Relaxed surfaces of Y4ClPSi2O8 (P21/m)

Miller indices refer to the conventional cell with roughly a = 6.9 Å, b = 10.8 Å, c = 6.1 Å, beta = 90.6°. A slab's termination, or an adsorbate's site, needn't be the most stable one. Unless it was free, the lattice is the bulk crystal's, which may come from another functional.

A (100) slab (4 Cl, 32 O, 4 P, 8 Si and 16 Y atoms), relaxed in r2SCAN:
64
Lattice="6.0366 0 0 0 10.7528 0 0 0 28.5827" pbc="T T F"
O 4.213 0.411 7.883
O 4.213 4.966 7.883
Y 4.748 2.688 8.005
Cl 3.346 8.065 8.292
Si 5.285 5.381 9.035
O 0.324 6.587 8.995
O 0.324 9.542 8.995
Si 5.285 10.748 9.035
O 0.195 1.336 9.151
O 0.195 4.04 9.151
Y 2.32 5.526 9.284
Y 2.32 10.603 9.284
P 3.127 2.688 9.904
O 4.358 5.78 10.338
O 4.358 10.349 10.338
Y 5.357 8.065 10.536
Y 0.644 2.688 10.986
O 1.597 0.389 11.371
O 1.597 4.988 11.371
P 2.598 8.065 11.717
Y 3.623 5.55 12.528
O 5.702 6.675 12.543
O 5.702 9.454 12.543
Y 3.623 10.579 12.528
Si 0.625 0.028 12.62
Si 0.625 5.348 12.62
O 5.656 1.309 12.708
O 5.656 4.068 12.708
Cl 2.59 2.688 13.292
O 1.649 5.66 13.849
O 1.649 10.47 13.849
Y 0.866 8.065 13.995
Y 4.993 2.688 14.587
O 4.21 0.283 14.734
O 4.21 5.093 14.734
Cl 3.269 8.065 15.29
O 0.203 6.685 15.875
O 0.203 9.444 15.875
O 0.157 1.298 16.039
O 0.157 4.078 16.039
Si 5.234 5.405 15.963
Si 5.234 10.724 15.963
Y 2.236 0.174 16.055
Y 2.236 5.203 16.055
P 3.262 2.688 16.866
O 4.262 5.765 17.211
O 4.262 10.364 17.211
Y 5.215 8.065 17.596
Y 0.503 2.688 18.046
O 1.502 0.404 18.245
O 1.502 4.973 18.245
P 2.732 8.065 18.678
Y 3.539 0.15 19.299
Y 3.539 5.227 19.299
O 5.664 6.713 19.432
O 5.664 9.417 19.432
Si 0.574 0.005 19.547
Si 0.574 5.372 19.547
O 5.536 1.21 19.588
O 5.536 4.166 19.588
Cl 2.513 2.688 20.291
Y 1.111 8.065 20.578
O 1.646 5.787 20.7
O 1.646 10.342 20.7

A (110) slab (4 Cl, 32 O, 4 P, 8 Si and 16 Y atoms), relaxed in r2SCAN:
64
Lattice="6.0366 0 0 -0.0591 12.7875 0 0 0 26.5093" pbc="T T F"
O 1.72 4.401 7.682
Cl 2.649 7.328 7.893
O 4.221 10.155 8.032
O 0.349 12.063 8.151
O 5.506 5.897 8.392
Si 0.611 4.803 8.745
Si 5.331 11.025 8.821
Y 3.507 4.621 8.901
Y 5.539 1.264 8.972
Y 4.846 8.022 9.12
Y 2.353 10.985 9.096
O 5.716 3.511 9.322
P 2.756 1.854 9.542
O 0.255 9.905 9.556
O 4.42 12.024 9.768
O 1.551 5.102 10.122
O 4.114 6.067 10.64
O 1.513 11.921 11.044
O 0.128 7.614 11.108
P 3.251 9.232 11.064
O 5.751 1.239 11.165
Y 0.891 3.266 11.446
Y 3.638 0.17 11.734
Si 5.2 6.476 11.776
Y 2.206 6.655 11.792
Si 0.66 0.134 11.944
Y 0.541 9.778 11.903
O 0.172 5.342 12.385
Cl 3.237 3.886 12.609
O 1.708 1.073 12.737
O 5.604 11.933 12.712
O 4.301 6.877 13.069
O 1.499 8.106 13.44
O 4.151 1.122 13.773
O 0.196 3.049 13.798
Cl 2.563 11.096 13.9
O 5.629 9.64 14.125
Si 5.2 2.061 14.565
Y 5.259 5.204 14.606
Y 3.594 8.327 14.717
Si 0.6 8.506 14.733
Y 2.221 2.025 14.775
Y 4.909 11.717 15.064
O 0.109 0.955 15.345
P 2.549 5.75 15.445
O 5.672 7.369 15.401
O 4.287 3.061 15.465
O 1.686 8.915 15.87
O 4.249 9.88 16.387
O 1.38 2.959 16.741
P 3.103 0.341 16.967
O 5.545 5.077 16.954
O 0.084 11.472 17.187
Y 3.447 3.997 17.413
Y 0.954 6.961 17.39
Y 0.32 0.931 17.537
Y 2.293 10.361 17.608
Si 0.469 3.957 17.689
Si 5.189 10.179 17.764
O 0.294 9.085 18.117
O 5.451 2.919 18.358
O 1.579 4.827 18.477
Cl 3.151 7.655 18.616
O 4.081 10.581 18.827

A (101) slab (6 Cl, 48 O, 6 P, 12 Si and 24 Y atoms), relaxed in r2SCAN:
96
Lattice="9.2225 0 0 0 10.7528 0 0 0 27.6537" pbc="T T F"
Cl 2.042 2.688 6.709
P 2.442 8.065 7.126
Y 2.565 0.06 7.715
Y 2.565 5.317 7.715
O 6.847 1.259 7.964
O 6.847 4.117 7.964
Y 5.073 8.065 7.951
O 0.431 5.758 8.233
O 6.965 6.822 8.153
O 6.965 9.307 8.153
O 0.431 10.371 8.233
O 4.655 5.802 8.437
O 4.655 10.328 8.437
Y 8.861 8.065 8.503
Si 6.29 5.43 8.626
Si 6.29 10.7 8.626
Y 7.059 2.688 9.508
P 4.108 2.688 9.758
Si 0.533 5.417 9.806
Si 0.533 10.712 9.806
O 2.143 0.227 9.959
O 2.143 5.15 9.959
O 6.389 0.16 10.274
O 6.389 5.217 10.274
O 9.041 1.268 10.47
O 9.041 4.108 10.47
O 9.196 6.738 10.578
Cl 4.573 8.065 10.556
O 9.196 9.391 10.578
Y 4.195 0.233 10.913
Y 4.195 5.144 10.913
Y 1.642 2.688 11.023
Y 7.674 5.489 12.122
Y 7.674 10.64 12.122
Y 0.798 8.065 12.319
Cl 6.662 2.688 12.381
O 2.691 1.275 12.516
O 2.691 4.102 12.516
O 2.817 6.716 12.63
O 2.817 9.413 12.63
O 5.361 5.618 12.794
O 5.361 10.511 12.794
P 7.404 8.065 13.148
O 0.505 5.751 13.162
O 0.505 10.379 13.162
Si 2.095 5.424 13.283
Y 4.647 8.065 13.284
Si 2.095 10.705 13.283
Si 5.623 0.048 14.371
Y 3.07 2.688 14.369
Si 5.623 5.329 14.371
O 7.212 0.374 14.492
P 0.313 2.688 14.506
O 7.212 5.002 14.492
O 2.357 0.242 14.859
O 2.357 5.134 14.859
O 4.901 1.34 15.023
O 4.901 4.036 15.023
O 5.026 6.651 15.137
O 5.026 9.478 15.137
Y 6.919 2.688 15.334
Cl 1.056 8.065 15.273
Y 0.044 0.113 15.532
Y 0.044 5.264 15.532
Y 6.076 8.065 16.631
Y 3.522 5.609 16.74
Y 3.522 10.52 16.74
O 7.744 1.362 17.076
Cl 3.145 2.688 17.098
O 7.744 4.015 17.076
O 7.899 6.645 17.184
O 7.899 9.485 17.184
O 1.329 5.536 17.38
O 1.329 10.593 17.38
O 5.574 5.603 17.695
O 5.574 10.526 17.695
Si 7.184 0.041 17.848
Si 7.184 5.336 17.848
P 3.61 8.065 17.896
Y 0.659 8.065 18.146
Si 1.428 0.053 19.028
Si 1.428 5.323 19.028
O 3.062 0.425 19.216
Y 8.079 2.688 19.151
O 3.062 4.951 19.216
O 7.286 0.381 19.42
O 7.286 4.995 19.42
O 0.753 1.445 19.501
O 0.753 3.931 19.501
Y 2.644 2.688 19.703
O 0.871 6.636 19.69
O 0.871 9.493 19.69
Y 5.152 5.436 19.939
Y 5.152 10.693 19.939
P 5.276 2.688 20.527
Cl 5.675 8.065 20.945

A (100) slab (6 Cl, 48 O, 6 P, 12 Si and 24 Y atoms), relaxed in r2SCAN with the first 38 atoms held:
96
Lattice="6.0366 0 0 0 10.7528 0 0 0 35.5034" pbc="T T F"
O 1.645 5.628 13.845
O 1.645 10.501 13.845
Y 0.88 8.065 14.012
Y 4.98 2.688 14.571
O 4.214 0.251 14.737
O 4.214 5.125 14.737
Cl 3.246 8.065 15.388
O 0.207 6.695 15.886
O 0.207 9.434 15.886
O 0.154 1.287 16.035
O 0.154 4.089 16.035
Si 5.234 5.419 15.972
Si 5.234 10.71 15.972
Y 2.251 0.121 16.067
Y 2.251 5.255 16.067
P 3.193 2.688 16.714
O 4.286 5.764 17.247
O 4.286 10.366 17.247
Y 5.207 8.065 17.624
Y 0.593 2.688 17.88
O 1.515 0.387 18.256
O 1.515 4.989 18.256
P 2.607 8.065 18.789
Y 3.549 5.497 19.437
Y 3.549 10.632 19.437
Si 0.566 0.042 19.531
Si 0.566 5.334 19.531
O 5.646 6.664 19.469
O 5.646 9.466 19.469
O 5.594 1.318 19.618
O 5.594 4.058 19.618
Cl 2.554 2.688 20.116
O 1.586 5.628 20.766
O 1.586 10.501 20.766
Y 0.82 8.065 20.933
Y 4.921 2.688 21.491
O 4.155 0.251 21.658
O 4.155 5.125 21.658
O 4.215 0.399 7.863
O 4.215 4.978 7.863
Y 4.76 2.688 7.965
Cl 3.324 8.065 8.323
Si 5.265 5.383 9.036
O 0.309 6.584 9.012
O 0.309 9.545 9.012
Si 5.265 10.746 9.036
O 0.165 1.339 9.158
O 0.165 4.038 9.158
Y 2.301 5.491 9.256
Y 2.301 10.638 9.256
P 3.037 2.688 9.758
O 4.325 5.765 10.334
O 4.325 10.365 10.334
Y 5.338 8.065 10.546
Y 0.635 2.688 10.979
O 1.598 0.388 11.358
O 1.598 4.988 11.358
P 2.627 8.065 11.782
Y 3.621 5.552 12.528
O 5.712 6.676 12.538
O 5.712 9.453 12.538
Y 3.621 10.577 12.528
Si 0.626 0.032 12.609
Si 0.626 5.345 12.609
O 5.652 1.309 12.696
O 5.652 4.067 12.696
Cl 2.664 2.688 13.151
Cl 3.136 8.065 22.352
O 0.148 6.685 22.807
O 0.148 9.444 22.807
Si 5.175 5.408 22.894
Si 5.175 10.721 22.894
Y 2.179 0.175 22.976
O 0.088 1.3 22.966
O 0.088 4.077 22.966
Y 2.179 5.201 22.976
P 3.173 2.688 23.722
O 4.202 5.765 24.145
O 4.202 10.365 24.145
Y 5.165 8.065 24.525
Y 0.462 2.688 24.958
O 1.475 0.388 25.17
O 1.475 4.988 25.17
P 2.763 8.065 25.745
Y 3.499 0.115 26.247
Y 3.499 5.262 26.247
O 5.635 6.715 26.346
O 5.635 9.414 26.346
Si 0.535 0.007 26.468
O 5.491 1.207 26.491
O 5.491 4.169 26.491
Si 0.535 5.37 26.468
Cl 2.476 2.688 27.181
Y 1.04 8.065 27.538
O 1.585 5.775 27.641
O 1.585 10.354 27.641
